Relaxed point defects in Al4CON2 (I-42m)

Each is one defect in a periodic cell, named by the atoms that it adds and removes. Nearby atoms may have rearranged, and its site needn't be the most stable one. Unless it was free, the lattice is the bulk crystal's, which may come from another functional.

Al in place of one O atom (Al41C10N20O9, charge -2, atomic moments summing to 0.4 μB), loosely relaxed in r2SCAN:
80
Lattice="-8.7817 4.3908 0 -4.3908 -8.7817 0 4.3908 0 8.9591" pbc="T T T"
C -13.16 -4.381 0.012
O -2.162 -2.213 0.027
O -6.602 -2.217 0.259
Al -9.815 -5.449 1.047
Al -7.688 0.967 1.046
Al -3.388 1.071 1.014
Al -5.489 -5.405 1.098
Al -3.308 -3.325 1.148
Al -3.332 -7.699 1.159
Al -7.739 -3.298 1.193
Al -9.892 -1.089 1.163
Al -5.444 -1.112 1.164
Al -1.051 -1.071 1.151
N -10.884 -4.384 2.129
N -2.313 0.026 2.088
N -8.741 2.069 2.089
N -4.395 -6.484 2.154
N -6.608 -4.388 2.236
N -6.563 -0.019 2.219
N -4.393 2.198 2.157
N -2.199 -4.382 2.283
N -8.834 -2.196 2.274
N -4.339 -2.201 2.277
Al -1.253 1.283 3.095
Al -7.492 3.134 3.069
Al -7.708 -5.488 3.296
Al -9.954 -3.282 3.337
Al -5.496 -3.281 3.337
Al -1.063 -3.256 3.309
Al -7.666 -1.127 3.306
Al -3.22 -1.082 3.315
Al -5.468 1.094 3.28
Al -3.298 -5.507 3.359
C -6.636 -6.521 4.439
C -6.606 -2.206 4.435
Al -0.503 -0.525 4.401
O -4.364 -0.02 4.444
C -6.517 2.154 4.421
C -2.287 -6.669 4.488
O -8.816 -4.378 4.458
O -4.373 -4.365 4.451
C -1.975 -2.007 4.487
O -8.783 -0.017 4.45
Al -1.151 -5.592 5.588
Al -5.507 -5.483 5.592
Al -7.658 -3.275 5.599
Al -5.536 -1.143 5.585
Al -7.616 1.112 5.598
Al -3.293 1.169 5.612
Al -5.541 3.275 5.614
Al -3.379 -7.751 5.72
Al -3.06 -3.085 5.804
Al -1.304 -1.3 6.372
N -4.431 -6.518 6.747
N -2.157 -4.497 6.68
N -6.615 -4.402 6.706
N -8.764 -2.203 6.697
N -4.493 -2.215 6.669
N -6.564 -0.029 6.687
N -4.439 2.212 6.72
N 0.184 -2.356 6.836
N 2.257 0.002 6.764
N -2.39 0.16 6.848
Al -1.044 -7.699 7.816
Al -3.32 -5.442 7.771
Al 1.062 -5.439 7.794
Al -5.501 -3.313 7.788
Al -1.151 -3.309 7.809
Al -3.323 -1.208 7.811
Al 1.134 -1.106 7.807
Al -5.456 1.028 7.807
Al -1.115 1.112 7.765
Al -3.345 3.316 7.804
O -2.215 -6.578 8.917
C -0.008 -4.366 8.947
C -4.355 -4.339 8.915
C -4.427 -0.105 8.938
C -0.064 -0.047 8.866
O -2.198 2.206 8.94
O -6.615 -2.195 8.955

Al in place of one N atom (Al41C10N19O10, charge +2), loosely relaxed in r2SCAN:
80
Lattice="-8.7817 4.3908 0 -4.3908 -8.7817 0 4.3908 0 8.9591" pbc="T T T"
C -8.552 -4.438 0.026
O -6.576 -2.195 0.022
O -2.212 -2.215 0.031
C -8.719 0.015 0.007
C -4.418 -0.012 -0.001
O -6.547 2.252 0.015
C -4.369 -8.554 0.139
C -4.55 -4.653 0.165
Al -6.469 -5.156 0.815
Al -9.712 -5.566 1.147
Al -11.578 -3.453 1.053
Al -3.303 1.002 1.144
Al -3.384 -3.36 1.198
Al -7.799 -3.089 1.208
Al -5.466 -1.064 1.165
Al -1.064 -1.066 1.195
Al -9.832 -0.99 1.152
Al -7.656 1.083 1.159
Al -4.596 -6.436 1.355
N -2.166 -4.328 2.232
N -4.435 -2.225 2.244
N -8.722 2.223 2.224
N -10.767 -4.502 2.281
N -6.805 -4.205 2.34
N -8.851 -2.088 2.303
N -2.25 -0.099 2.251
N -6.565 0.005 2.268
N -4.317 2.139 2.256
Al -3.137 -5.503 3.344
Al -1.074 -3.226 3.329
Al -7.694 -5.498 3.382
Al -9.843 -3.275 3.406
Al -5.554 -3.259 3.362
Al -3.307 -1.178 3.362
Al -7.64 -1.08 3.39
Al -5.48 1.103 3.374
Al -1.303 1.08 3.361
Al -7.607 3.256 3.351
O -4.388 -4.416 4.444
O -0.003 -0.008 4.448
C -2.187 -6.625 4.516
O 0.014 -4.378 4.494
C -6.574 -2.166 4.531
C -2.162 -2.197 4.469
O -4.388 -0.009 4.532
C -6.562 2.174 4.518
C -2.258 2.209 4.517
O -8.773 -4.386 4.555
Al -3.296 -7.709 5.6
Al -5.536 -5.519 5.588
Al -1.09 -5.519 5.6
Al -3.234 -3.263 5.577
Al -1.117 -1.148 5.641
Al -7.621 -3.266 5.654
Al 1.136 -3.281 5.663
Al -5.5 -1.114 5.676
Al -3.282 1.133 5.682
Al -5.507 3.261 5.661
N -4.456 -6.627 6.64
N -2.183 -4.408 6.669
N -8.773 -2.207 6.709
N -4.312 -2.196 6.702
N -2.181 -0.005 6.712
N 2.179 -0.035 6.733
N -6.521 -4.377 6.773
N -0.011 -2.259 6.783
N -6.595 0.001 6.804
N -4.381 2.255 6.817
Al -3.372 -5.522 7.589
Al -1.115 -7.686 7.75
Al -1.105 -3.38 7.833
Al -5.294 -3.337 7.768
Al -7.7 -1.145 7.82
Al -3.278 -1.056 7.806
Al 1.055 -1.092 7.84
Al -1.079 1.057 7.798
Al -5.452 1.083 7.869
Al -3.29 3.388 7.868
O -2.387 -6.665 8.693
O -6.369 -2.223 8.863

Al in place of one N atom (Al41C10N19O10, charge +4), loosely relaxed in r2SCAN:
80
Lattice="-8.7817 4.3908 0 -4.3908 -8.7817 0 4.3908 0 8.9591" pbc="T T T"
C -8.735 -4.412 0.021
O -6.596 -2.209 0.017
O -2.212 -2.208 0.003
C -8.764 0.026 0.004
C -4.405 -0.039 -0.001
O -6.568 2.186 0.006
C -4.423 -4.444 0.054
O -11.089 -2.121 0.147
Al -6.011 -5.229 0.875
Al -11.925 -3.663 1.04
Al -3.36 -3.128 1.119
Al -9.791 -5.557 1.151
Al -7.779 -3.223 1.172
Al -5.501 -1.052 1.158
Al -1.077 -1.112 1.157
Al -9.736 -1.042 1.168
Al -3.339 1.005 1.154
Al -7.681 1.075 1.155
Al -3.563 -5.625 1.29
N -2.317 -4.439 2.188
N -2.185 -0.037 2.24
N -8.785 2.171 2.242
N -10.908 -4.486 2.279
N -6.676 -4.322 2.283
N -8.81 -2.164 2.292
N -4.432 -2.177 2.26
N -6.597 -0.003 2.258
N -4.353 2.148 2.252
Al -7.691 -5.522 3.357
Al -9.894 -3.293 3.364
Al -1.086 -3.255 3.361
Al -5.546 -3.242 3.368
Al -7.647 -1.108 3.378
Al -3.298 -1.136 3.365
Al -1.196 0.979 3.439
Al -5.508 1.097 3.352
Al -7.647 3.206 3.365
Al -3.164 -5.326 3.694
C -6.563 -6.581 4.454
C -2.188 -6.634 4.529
O -8.785 -4.406 4.495
O -0.023 -4.403 4.482
C -6.598 -2.188 4.52
C -2.209 -2.238 4.474
O -4.377 -0.015 4.49
O 0.006 -0.039 4.474
C -6.573 2.162 4.497
O -4.418 -4.355 4.564
Al -3.292 -7.706 5.643
Al -5.539 -5.532 5.64
Al -1.109 -5.522 5.643
Al -7.664 -3.29 5.627
Al -1.13 -1.171 5.641
Al -5.512 -1.113 5.632
Al -7.657 1.12 5.625
Al -3.259 1.098 5.614
Al -5.514 3.246 5.629
Al -3.271 -3.223 5.683
N -4.429 -6.623 6.699
N -0.018 -6.611 6.726
N -6.586 -4.403 6.74
N -2.199 -4.406 6.738
N -4.392 -2.175 6.749
N -0.006 -2.237 6.741
N -6.588 0.01 6.735
N -2.192 -0.026 6.703
N 2.188 -0.027 6.718
N -4.372 2.178 6.703
Al -3.386 -5.504 7.73
Al -5.377 -3.391 7.741
Al -7.734 -1.063 7.676
Al -1.095 -7.74 7.797
Al -1.116 -3.287 7.807
Al -3.314 -1.052 7.821
Al 1.061 -1.074 7.798
Al -1.084 1.033 7.813
Al -5.449 1.077 7.806
Al -3.306 3.264 7.795
O -2.266 -6.627 8.902
C -4.422 4.333 8.936

Al in place of one N atom (Al41C10N19O10, charge +6), loosely relaxed in r2SCAN:
80
Lattice="-8.7817 4.3908 0 -4.3908 -8.7817 0 4.3908 0 8.9591" pbc="T T T"
C -4.391 -4.472 0.048
C -8.835 -4.357 0.001
O -6.571 2.22 0
C -4.356 -8.7 0.069
O -6.503 -6.689 0.233
Al -11.491 -3.585 0.822
Al -5.906 -5.069 0.923
Al -1.032 -1.297 1.102
Al -5.517 -1.076 1.13
Al -7.661 1.055 1.146
Al -9.788 -5.566 1.161
Al -3.333 -3.31 1.167
Al -7.832 -3.179 1.154
Al -9.843 -0.985 1.152
Al -3.479 1.024 1.16
Al -5.296 -7.586 1.297
N -2.094 0.004 2.141
N -4.427 -2.204 2.205
N -6.583 -0.007 2.243
N -8.713 2.19 2.241
N -10.889 -4.454 2.276
N -6.733 -4.278 2.284
N -2.19 -4.323 2.251
N -8.853 -2.123 2.261
N -4.387 2.151 2.278
Al -7.711 -5.506 3.341
Al -5.571 -3.216 3.338
Al -1.051 -3.217 3.348
Al -3.408 -1.186 3.349
Al -7.677 -1.087 3.343
Al -9.884 -3.261 3.353
Al -5.546 1.095 3.36
Al -7.607 3.234 3.364
Al -3.119 -5.277 3.512
Al -1.421 0.55 3.827
C -6.542 -6.606 4.406
C -2.133 -2.054 4.438
C -2.247 -6.611 4.464
O -8.782 -4.393 4.489
O -0.029 -4.369 4.488
O -4.389 -4.327 4.46
C -6.598 -2.149 4.485
O -4.386 0.01 4.464
C -6.577 2.168 4.512
O 0.061 -0.095 4.597
Al -3.283 -7.678 5.649
Al -5.502 -5.497 5.579
Al -1.128 -5.487 5.591
Al -7.655 -3.255 5.579
Al -3.248 -3.144 5.592
Al -5.534 -1.089 5.624
Al -7.649 1.097 5.639
Al -3.309 1.116 5.648
Al -5.516 3.262 5.613
Al -1.076 -1.195 5.772
N -4.422 -6.586 6.688
N -0.013 -6.572 6.677
N -6.58 -4.375 6.693
N -2.214 -4.352 6.675
N -4.355 -2.13 6.678
N -6.59 0.003 6.738
N -2.176 0.022 6.704
N 2.2 -0.016 6.733
N -4.374 2.23 6.732
N 0.027 -2.272 6.799
Al -3.491 -5.327 7.631
Al -1.037 -7.726 7.654
Al -5.402 -3.259 7.681
Al -1.119 -3.315 7.817
Al -7.696 -1.092 7.77
Al 1.084 -1.091 7.833
Al -3.316 -1.026 7.807
Al -5.459 1.056 7.792
Al -1.079 1.081 7.808
Al -3.245 3.283 7.78
O -6.516 -2.155 8.875
C -0.035 -0.032 8.934
O -2.22 -2.208 8.957
O 2.197 -2.215 8.957
C -4.372 0.042 8.955

Al in place of one N atom (Al41C10N19O10, charge -2), loosely relaxed in r2SCAN:
80
Lattice="-8.7817 4.3908 0 -4.3908 -8.7817 0 4.3908 0 8.9591" pbc="T T T"
C -4.42 -8.675 0.037
C -4.363 -4.363 0.011
O -6.624 -2.225 0.003
C -8.794 0.003 0.01
Al -5.485 -7.456 1.149
Al -9.813 -5.496 1.113
Al -7.736 -3.318 1.148
Al -1.05 -1.179 1.143
Al -3.546 0.988 1.07
Al -3.326 -3.339 1.243
Al -9.909 -1.099 1.157
Al -5.523 -1.133 1.153
Al -7.714 1.054 1.152
Al -11.851 -3.212 1.326
Al -5.203 -5.155 1.6
N -2.273 -0.021 2.076
N -2.025 -4.242 2.222
N -8.756 -2.168 2.228
N -6.596 -0.007 2.238
N -4.411 2.144 2.219
N -8.727 2.212 2.244
N -10.83 -4.497 2.251
N -6.676 -4.24 2.336
N -4.406 -2.15 2.273
Al -3.155 -5.604 3.004
Al -7.607 -5.561 3.263
Al -9.908 -3.232 3.299
Al -7.658 -1.128 3.339
Al -3.27 -1.089 3.321
Al -5.544 1.113 3.338
Al -7.658 3.341 3.316
Al -5.443 -3.289 3.437
Al -1.073 -3.211 3.368
Al -0.926 1.119 3.476
C -2.23 -6.578 4.475
O -8.781 -4.399 4.482
O -0.003 -4.375 4.489
C -6.577 -2.151 4.505
C -2.194 -2.152 4.483
O -4.394 0.028 4.478
C -6.614 2.187 4.462
C -2.18 2.178 4.483
O 0.009 -0.059 4.66
O -4.505 -4.227 4.782
Al -3.279 -7.655 5.639
Al -5.511 -5.487 5.633
Al -1.151 -5.496 5.595
Al -7.649 -3.265 5.592
Al 1.118 -3.27 5.63
Al -3.266 -3.243 5.649
Al -3.275 1.136 5.622
Al -5.509 3.245 5.57
Al -5.515 -1.108 5.656
Al -1.141 -1.135 5.677
N -4.428 -6.602 6.715
N -6.624 -4.394 6.734
N -2.186 -4.393 6.725
N -8.788 -2.183 6.668
N -4.363 -2.156 6.735
N -0.023 -2.233 6.725
N 2.176 -0.076 6.663
N -6.592 0.024 6.728
N -2.242 0.004 6.711
N -4.397 2.224 6.739
Al -1.083 -7.755 7.607
Al -3.3 -5.519 7.789
Al 1.066 -5.478 7.821
Al -1.076 -3.351 7.837
Al -5.432 -3.329 7.761
Al -3.333 -1.055 7.833
Al 1.044 -1.113 7.797
Al -5.471 1.068 7.822
Al -1.126 1.068 7.773
Al -3.342 3.367 7.837
O -2.367 -6.912 8.697
O -6.508 -2.207 8.761
C -4.363 -4.422 8.923
O 2.214 -2.172 8.94
C -0.141 -0.096 8.886
O -2.223 2.214 8.947

Al in place of one N atom (Al41C10N19O10, charge +3, atomic moments summing to 0.4 μB), loosely relaxed in r2SCAN:
80
Lattice="-8.7817 4.3908 0 -4.3908 -8.7817 0 4.3908 0 8.9591" pbc="T T T"
C -8.544 -4.433 0.03
O -6.572 -2.2 0.024
O -2.213 -2.218 0.032
C -8.728 0.01 0.011
O -6.547 2.251 0.015
C -4.378 -8.577 0.115
C -4.556 -4.645 0.151
Al -6.491 -5.052 0.741
Al -11.597 -3.532 1.011
Al -9.704 -5.575 1.151
Al -3.384 -3.352 1.193
Al -7.808 -3.07 1.219
Al -5.468 -1.062 1.166
Al -1.067 -1.073 1.189
Al -9.837 -0.994 1.161
Al -3.328 0.992 1.152
Al -7.661 1.076 1.16
Al -4.587 -6.397 1.285
N -2.199 -4.357 2.235
N -4.423 -2.215 2.243
N -2.213 -0.052 2.25
N -8.732 2.216 2.222
N -10.777 -4.502 2.278
N -6.782 -4.224 2.331
N -8.857 -2.088 2.317
N -6.567 0.004 2.267
N -4.312 2.138 2.263
Al -1.082 -3.236 3.328
Al -7.606 3.235 3.348
Al -7.691 -5.497 3.383
Al -3.174 -5.452 3.413
Al -9.852 -3.276 3.408
Al -5.547 -3.247 3.361
Al -3.298 -1.161 3.36
Al -7.641 -1.076 3.392
Al -1.246 1.02 3.438
Al -5.483 1.1 3.372
C -2.206 -6.626 4.508
O -8.771 -4.388 4.548
O -4.393 -4.398 4.467
O 0.006 -4.382 4.491
C -6.574 -2.166 4.528
C -2.163 -2.194 4.464
O -4.38 -0.003 4.524
O 0.008 -0.023 4.462
C -6.56 2.17 4.517
C -2.227 2.212 4.5
Al -3.292 -7.714 5.611
Al -5.53 -5.514 5.601
Al -1.096 -5.52 5.592
Al -7.621 -3.266 5.649
Al -3.236 -3.246 5.59
Al -1.118 -1.161 5.651
Al -5.497 -1.111 5.668
Al -7.646 1.107 5.655
Al -3.272 1.128 5.667
Al -5.506 3.258 5.656
N -4.45 -6.634 6.653
N -2.184 -4.411 6.674
N -8.783 -2.21 6.703
N -4.319 -2.188 6.71
N -2.18 -0.006 6.711
N 2.182 -0.034 6.735
N -6.52 -4.376 6.777
N -0.001 -2.255 6.778
N -6.595 0 6.797
N -4.374 2.245 6.799
Al -3.375 -5.525 7.592
Al -1.113 -7.694 7.744
Al -1.099 -3.359 7.811
Al -5.297 -3.331 7.773
Al -7.706 -1.137 7.794
Al -3.282 -1.052 7.808
Al 1.06 -1.093 7.841
Al -1.082 1.051 7.803
Al -3.288 3.368 7.848
Al -5.45 1.078 7.862
O -2.343 -6.656 8.785
O -6.409 -2.233 8.901
C -0.027 -0.018 8.956

Al in place of one N atom (Al41C10N19O10, charge +1, atomic moments summing to 0.4 μB), loosely relaxed in r2SCAN:
80
Lattice="-8.7817 4.3908 0 -4.3908 -8.7817 0 4.3908 0 8.9591" pbc="T T T"
C -8.543 -4.456 0.017
O -6.578 -2.181 0.021
O -2.227 -2.249 0.018
C -8.737 0.011 0.009
C -4.398 -0.03 0.002
C -4.543 -4.588 0.165
Al -6.498 -5.215 0.805
Al -11.863 -3.462 1.029
Al -9.751 -5.536 1.134
Al -3.279 1.006 1.135
Al -3.371 -3.348 1.216
Al -7.789 -3.102 1.195
Al -5.453 -1.07 1.17
Al -1.064 -1.117 1.153
Al -9.849 -1.011 1.157
Al -7.664 1.075 1.156
Al -4.503 -6.01 1.661
N -10.843 -4.453 2.226
N -2.108 -4.288 2.248
N -2.227 -0.114 2.232
N -8.714 2.215 2.233
N -4.337 2.151 2.238
N -6.796 -4.194 2.331
N -4.424 -2.217 2.267
N -8.845 -2.097 2.292
N -6.569 -0.009 2.261
Al -1.037 -3.209 3.348
Al -1.276 1.118 3.27
Al -7.609 3.266 3.331
Al -7.685 -5.496 3.363
Al -9.887 -3.255 3.365
Al -5.54 -3.267 3.373
Al -3.283 -1.175 3.361
Al -7.643 -1.097 3.386
Al -5.486 1.099 3.354
Al -3.114 -5.322 3.488
O 0.014 -0.002 4.431
C -2.172 -6.589 4.525
O -8.79 -4.39 4.528
C -6.584 -2.179 4.536
C -2.156 -2.201 4.486
O -8.758 0.008 4.506
O -4.381 -0.022 4.51
C -6.571 2.168 4.493
C -2.231 2.205 4.49
O -4.373 -4.333 4.597
Al -3.284 -7.703 5.585
Al -5.531 -5.52 5.595
Al -1.068 -5.525 5.636
Al -3.225 -3.223 5.646
Al -1.094 -1.138 5.631
Al -3.261 1.105 5.636
Al -5.506 3.244 5.635
Al -7.633 -3.281 5.662
Al -5.512 -1.123 5.68
Al -7.641 1.107 5.658
N -4.452 -6.64 6.634
N -2.16 -4.394 6.693
N -8.769 -2.225 6.74
N -4.333 -2.182 6.741
N -2.17 -0.011 6.708
N 2.178 -0.048 6.701
N -4.381 2.178 6.735
N -6.528 -4.406 6.765
N 0 -2.253 6.771
N -6.612 -0.015 6.799
Al -3.361 -5.533 7.573
Al -1.095 -7.744 7.778
Al -5.331 -3.352 7.797
Al 1.073 -1.099 7.831
Al -3.282 -1.044 7.815
Al -1.058 1.04 7.802
Al -5.455 1.067 7.847
Al -3.296 3.29 7.81
Al 1.066 -5.544 7.855
Al -1.084 -3.358 7.855
O -2.374 -6.685 8.658
O -6.428 -2.25 8.883
O -2.135 2.206 8.953
C -4.389 4.367 8.954

Al in place of one N atom (Al41C10N19O10, charge +5, atomic moments summing to 0.4 μB), loosely relaxed in r2SCAN:
80
Lattice="-8.7817 4.3908 0 -4.3908 -8.7817 0 4.3908 0 8.9591" pbc="T T T"
C -8.83 -4.363 0.001
C -4.382 -4.419 0.006
O -2.195 -2.206 0
C -4.364 -8.72 0.057
O -6.484 -6.689 0.198
Al -11.538 -3.566 0.848
Al -5.804 -5.1 0.956
Al -7.809 -3.205 1.149
Al -1.037 -1.286 1.105
Al -5.505 -1.077 1.13
Al -9.842 -1.002 1.15
Al -7.668 1.05 1.144
Al -9.792 -5.56 1.153
Al -3.334 -3.305 1.157
Al -3.462 1.035 1.153
Al -5.255 -7.577 1.307
N -2.204 -4.346 2.241
N -4.411 -2.193 2.216
N -6.582 -0.01 2.241
N -2.093 0.021 2.164
N -8.728 2.179 2.242
N -10.892 -4.458 2.272
N -6.702 -4.296 2.277
N -8.841 -2.141 2.257
N -4.382 2.157 2.272
Al -7.706 -5.502 3.344
Al -5.556 -3.216 3.341
Al -1.071 -3.242 3.348
Al -3.363 -1.165 3.346
Al -7.672 -1.096 3.343
Al -9.887 -3.264 3.354
Al -5.539 1.097 3.358
Al -7.618 3.231 3.358
Al -3.154 -5.321 3.484
Al -1.371 0.701 3.792
C -2.15 -2.103 4.443
C -6.596 -6.577 4.468
C -2.242 -6.611 4.468
O -8.787 -4.388 4.487
O -0.024 -4.378 4.484
O -4.402 -4.345 4.461
C -6.599 -2.161 4.486
O -4.383 0.008 4.466
C -6.577 2.171 4.504
O 0.041 -0.075 4.578
Al -3.28 -7.675 5.648
Al -5.519 -5.492 5.6
Al -1.131 -5.491 5.593
Al -7.659 -3.257 5.589
Al -3.254 -3.173 5.594
Al -5.53 -1.095 5.617
Al -7.652 1.106 5.635
Al -5.518 3.261 5.614
Al -1.099 -1.187 5.736
Al -3.314 1.122 5.661
N -4.419 -6.585 6.694
N -0.014 -6.575 6.685
N -6.588 -4.369 6.711
N -2.213 -4.36 6.681
N -4.36 -2.143 6.681
N -6.587 0.002 6.729
N -2.188 0.012 6.707
N 2.195 -0.014 6.73
N -4.392 2.231 6.745
N 0.014 -2.247 6.769
Al -1.049 -7.723 7.668
Al -3.469 -5.34 7.654
Al -5.407 -3.266 7.699
Al -1.109 -3.307 7.807
Al -7.701 -1.08 7.769
Al 1.073 -1.09 7.82
Al -3.319 -1.038 7.813
Al -5.465 1.056 7.797
Al -1.084 1.072 7.805
Al -3.264 3.287 7.786
O -6.523 -2.161 8.882
C -0.027 -0.026 8.937
O -2.218 -2.204 8.956
C -4.38 0.034 8.956
O -2.185 2.213 8.957

Al in place of one N atom (Al41C10N19O10, charge -1, atomic moments summing to 0.3 μB), loosely relaxed in r2SCAN:
80
Lattice="-8.7817 4.3908 0 -4.3908 -8.7817 0 4.3908 0 8.9591" pbc="T T T"
C -4.433 -8.681 0.006
C -4.367 -4.374 0.018
O -6.626 -2.225 0.003
C -8.779 0.015 0.003
Al -5.528 -7.428 1.07
Al -9.82 -5.484 1.125
Al -7.745 -3.312 1.148
Al -1.048 -1.171 1.136
Al -5.521 -1.135 1.147
Al -3.563 0.986 1.083
Al -7.702 1.062 1.148
Al -3.318 -3.335 1.22
Al -9.873 -1.062 1.153
Al -11.94 -3.285 1.341
Al -5.215 -5.152 1.6
N -2.25 0 2.091
N -2.056 -4.282 2.241
N -8.785 -2.166 2.235
N -6.597 -0.016 2.236
N -4.421 2.149 2.226
N -8.731 2.214 2.241
N -10.84 -4.467 2.269
N -6.68 -4.227 2.333
N -4.391 -2.149 2.261
Al -3.271 -5.411 3.222
Al -7.602 -5.558 3.255
Al -9.891 -3.24 3.335
Al -7.657 -1.133 3.341
Al -3.268 -1.091 3.324
Al -5.544 1.101 3.341
Al -7.655 3.323 3.331
Al -5.444 -3.274 3.411
Al -1.068 -3.222 3.362
Al -0.946 1.091 3.41
C -6.539 -6.599 4.46
C -2.244 -6.563 4.462
O -8.781 -4.398 4.482
O 0.002 -4.383 4.487
C -6.559 -2.157 4.5
C -2.19 -2.159 4.477
O -4.382 0.026 4.475
C -6.614 2.169 4.464
O 0.011 -0.058 4.615
O -4.413 -4.285 4.713
Al -3.292 -7.658 5.624
Al -5.499 -5.493 5.635
Al -1.143 -5.492 5.594
Al -7.634 -3.265 5.588
Al 1.119 -3.282 5.638
Al -3.256 1.137 5.605
Al -5.509 3.232 5.564
Al -3.251 -3.236 5.667
Al -5.509 -1.109 5.657
Al -1.13 -1.138 5.666
N 2.166 -0.083 6.639
N -4.424 -6.603 6.715
N -6.602 -4.382 6.73
N -2.182 -4.397 6.728
N -8.778 -2.187 6.66
N -4.373 -2.166 6.744
N -0.023 -2.238 6.725
N -6.588 0.008 6.74
N -2.232 0.001 6.7
N -4.383 2.22 6.723
Al -1.086 -7.77 7.567
Al -3.301 -5.518 7.792
Al 1.061 -5.482 7.837
Al -1.076 -3.353 7.844
Al -5.438 -3.325 7.801
Al -3.323 -1.055 7.828
Al 1.043 -1.113 7.793
Al -5.462 1.071 7.814
Al -1.123 1.066 7.772
Al -3.333 3.362 7.821
O -2.367 -6.92 8.675
C -4.363 -4.426 8.934
O -6.531 -2.208 8.888
O 2.215 -2.179 8.946
C -0.137 -0.096 8.886
O -2.223 2.222 8.952

Al in place of one C atom (Al41C9N20O10, charge -1), relaxed in r2SCAN:
80
Lattice="-8.7817 4.3908 0 -4.3908 -8.7817 0 4.3908 0 8.9591" pbc="T T T"
Al -13.16 -4.386 0.002
C -8.81 -4.345 0.007
O -2.282 -2.314 0.01
O -10.888 -2.072 0.03
Al -5.491 -5.495 1.134
Al -9.862 -5.439 1.138
Al -3.376 -3.371 1.136
Al -7.72 -3.305 1.149
Al -5.459 -1.083 1.135
Al -9.795 -1.009 1.148
Al -3.317 1.04 1.126
Al -7.686 1.111 1.131
Al -1.253 -1.264 1.337
Al -3.128 -7.519 1.362
N -6.613 -4.393 2.241
N -2.193 -4.377 2.235
N -4.416 -2.23 2.239
N -6.562 0.003 2.225
N -4.389 2.189 2.219
N -4.398 -6.489 2.337
N -8.759 -2.158 2.256
N -2.306 -0.031 2.333
N -8.77 2.108 2.34
N -10.87 -4.379 2.363
Al -7.666 -5.532 3.326
Al -5.546 -3.274 3.334
Al -7.632 -1.092 3.339
Al -5.505 1.123 3.321
Al -1.129 1.098 3.3
Al -7.645 3.262 3.338
Al -3.266 -5.444 3.37
Al -1.126 -3.306 3.384
Al -9.836 -3.234 3.403
Al -3.34 -1.167 3.379
O -0.015 -0.012 4.439
C -2.196 -6.544 4.476
O -8.755 -4.386 4.509
O -4.386 -4.364 4.476
O 0.004 -4.383 4.484
C -6.583 -2.181 4.482
C -2.216 -2.219 4.491
O -4.408 -0.035 4.48
C -6.573 2.171 4.478
C -2.187 2.175 4.456
Al -3.313 -7.65 5.546
Al -5.476 -5.523 5.555
Al -1.138 -5.443 5.593
Al -7.655 -3.26 5.633
Al -3.305 -3.247 5.646
Al -1.109 -1.154 5.609
Al -5.536 -1.114 5.648
Al -7.636 1.112 5.635
Al -3.248 1.054 5.557
Al -5.497 3.254 5.615
N -0.007 -6.493 6.622
N -6.487 -4.384 6.613
N 2.108 -0.009 6.594
N -4.372 2.092 6.611
N -4.391 -6.589 6.696
N -2.231 -4.37 6.72
N -4.405 -2.173 6.736
N 0.003 -2.221 6.711
N -2.165 -0.025 6.695
N -6.587 -0.001 6.752
Al -1.265 -7.536 7.607
Al -3.126 3.132 7.605
Al 1.045 -5.473 7.836
Al -3.383 -5.415 7.811
Al -5.503 -3.301 7.833
Al -1.085 -3.321 7.813
Al -3.308 -1.064 7.812
Al 1.107 -1.094 7.807
Al -1.016 1.015 7.797
Al -5.434 1.084 7.826
O -2.32 -6.505 8.934
C 0.027 -0.053 8.947
O -2.069 2.107 8.93
C -0.055 -4.418 8.956
O -2.198 -2.195 8.956
C -4.337 0.032 8.955

Al in place of one C atom (Al41C9N20O10, charge -2, atomic moments summing to 0.2 μB), loosely relaxed in r2SCAN:
80
Lattice="-8.7817 4.3908 0 -4.3908 -8.7817 0 4.3908 0 8.9591" pbc="T T T"
C -4.445 -4.418 0
C -8.809 -4.347 0.002
O -2.283 -2.314 0.007
O -10.886 -2.069 0.026
C -8.729 0.032 0.002
Al -5.497 -5.503 1.139
Al -9.87 -5.442 1.139
Al -3.372 -3.363 1.142
Al -7.718 -3.305 1.149
Al -5.462 -1.082 1.138
Al -3.31 1.045 1.129
Al -7.682 1.122 1.136
Al -9.802 -1.015 1.157
Al -1.246 -1.256 1.332
Al -3.126 -7.517 1.365
N -6.613 -4.39 2.239
N -2.193 -4.372 2.233
N -4.422 -2.228 2.239
N -6.564 0.003 2.224
N -4.391 2.189 2.215
N -4.404 -6.49 2.333
N -8.752 -2.157 2.254
N -2.306 -0.031 2.329
N -8.77 2.111 2.339
N -10.87 -4.382 2.36
Al -7.66 -5.539 3.316
Al -5.55 -3.274 3.332
Al -7.628 -1.094 3.336
Al -5.509 1.129 3.316
Al -1.133 1.1 3.289
Al -7.639 3.259 3.328
Al -3.258 -5.456 3.357
Al -1.133 -3.297 3.379
Al -9.842 -3.228 3.391
Al -3.334 -1.17 3.371
O -0.013 -0.008 4.44
C -2.195 -6.546 4.475
O -8.755 -4.384 4.506
O -4.384 -4.372 4.475
O -0.003 -4.382 4.487
C -6.583 -2.181 4.48
C -2.218 -2.217 4.494
O -4.405 -0.036 4.482
C -6.575 2.172 4.477
C -2.187 2.173 4.453
Al -3.301 -7.645 5.558
Al -5.486 -5.533 5.564
Al -1.147 -5.451 5.605
Al -7.651 -3.256 5.642
Al -1.111 -1.158 5.614
Al -7.631 1.117 5.641
Al -3.241 1.062 5.569
Al -5.5 3.249 5.62
Al -3.303 -3.242 5.651
Al -5.542 -1.118 5.654
N -0.002 -6.493 6.625
N -6.486 -4.38 6.613
N 2.109 -0.019 6.597
N -4.38 2.09 6.613
N -4.391 -6.59 6.699
N -2.23 -4.361 6.723
N -4.406 -2.173 6.738
N 0.003 -2.22 6.713
N -2.167 -0.034 6.698
N -6.589 0 6.755
Al -1.266 -7.538 7.603
Al -3.124 3.129 7.598
Al 1.05 -5.481 7.834
Al -3.373 -5.422 7.803
Al -5.512 -3.297 7.83
Al -1.086 -3.317 7.812
Al -3.309 -1.067 7.811
Al 1.113 -1.098 7.804
Al -1.025 1.021 7.79
Al -5.438 1.088 7.825
O -2.322 -6.505 8.94
C 0.026 -0.05 8.944
O -2.068 2.106 8.936
Al -8.761 -4.385 8.956
O -2.197 -2.194 8.958
